Relaxed structures: Pnma SrRuO3(010) on Fm-3m Cu(100)

1 cell of SrRuO3(010) on 5 of Cu(100), with [001] along [01-3]; the film is strained by +2.0% and +1.4% in the plane and −1.9% along its normal. The learned potential PET-MAD placed the film on the substrate, for up to three pairs of terminations. DFT then relaxed up to 6 Å on each side of the interface, with the rest of the substrate held and the rest of the film rigid, and the same atoms of each slab alone.

The interface (35 Cu, 18 O, 6 Ru and 6 Sr atoms), relaxed in r2SCAN+rVV10:
65
Lattice="2.5239 5.0479 0 -5.0479 2.5239 0 0 0 35.84" pbc="T T F"
Cu -2.524 2.523 6.83
Cu 0 2.523 6.83
Cu -2.524 5.047 6.83
Cu 0 5.047 6.83
Cu -2.524 7.57 6.83
Cu -1.263 1.261 8.548
Cu -3.787 3.784 8.548
Cu -1.263 3.784 8.548
Cu 1.261 3.784 8.548
Cu -1.263 6.308 8.548
Cu 0.001 0.001 10.326
Cu -2.523 2.525 10.326
Cu 0.001 2.525 10.326
Cu -2.523 5.049 10.326
Cu 0.001 5.049 10.326
Cu -1.262 1.262 12.08
Cu -3.786 3.786 12.08
Cu -1.262 3.786 12.08
Cu 1.262 3.786 12.08
Cu -1.262 6.31 12.08
Cu -0.009 2.537 13.833
Cu -2.547 5.04 13.836
Cu 0.02 5.051 13.827
Cu -2.52 7.542 13.831
Cu -2.526 2.516 13.891
Cu -1.208 1.169 15.592
Cu -3.858 3.832 15.581
Cu -1.196 3.841 15.575
Cu -1.332 6.237 15.602
Cu 1.259 3.781 15.732
Cu -2.529 2.514 16.987
Cu -0.119 2.519 17.402
Cu -2.545 4.919 17.422
Cu 0.051 5.168 17.506
Cu -2.396 7.485 17.521
O -0.566 2.649 19.274
O -2.819 4.428 19.276
Ru -2.592 2.408 19.373
Ru 1.2 3.659 19.383
O 0.225 5.455 19.488
O -2.06 7.177 19.493
Sr -1.423 4.983 21.35
Sr -0.166 1.194 21.352
O -2.382 2.669 21.403
O 1.114 3.348 21.373
O 0.404 5.493 23.062
O -1.999 6.995 23.061
Ru -2.573 2.397 23.306
Ru 1.218 3.673 23.309
O -0.617 2.849 23.547
O -3.025 4.35 23.546
Sr 0.067 1.094 25.246
O -2.736 2.126 25.246
O 1.329 3.946 25.246
Sr -1.212 4.847 25.246
O -0.611 2.806 26.951
O -2.988 4.362 26.951
Ru -2.578 2.396 27.172
Ru 1.208 3.658 27.172
O 0.356 5.478 27.393
O -2.021 7.033 27.393
Sr -0.175 1.174 29.097
O -2.42 2.665 29.097
O 1.087 3.37 29.097
Sr -1.421 4.993 29.097

The strained slab of Pnma SrRuO3(010) alone (18 O, 6 Ru and 6 Sr atoms), relaxed in r2SCAN+rVV10:
30
Lattice="2.5239 5.0479 0 -5.0479 2.5239 0 0 0 23.04" pbc="T T F"
O -0.658 2.938 6.613
O -3.131 4.302 6.611
Ru -2.596 2.451 6.871
Ru 1.143 3.621 6.871
O 0.479 5.516 7.036
O -1.988 6.893 7.036
Sr -0.164 1.137 8.636
Sr -1.395 4.986 8.636
O -2.325 2.702 8.754
O 1.108 3.25 8.754
O 0.396 5.473 10.416
O -2.003 6.984 10.417
Ru -2.583 2.373 10.674
Ru 1.213 3.656 10.674
O -0.622 2.837 10.921
O -3.03 4.333 10.922
Sr 0.068 1.081 12.593
O -2.735 2.114 12.593
O 1.33 3.933 12.593
Sr -1.21 4.834 12.593
O -0.61 2.794 14.298
O -2.987 4.349 14.298
Ru -2.577 2.383 14.519
Ru 1.209 3.645 14.519
O 0.357 5.465 14.74
O -2.02 7.021 14.74
Sr -0.174 1.161 16.444
O -2.419 2.653 16.444
O 1.088 3.357 16.444
Sr -1.419 4.98 16.444
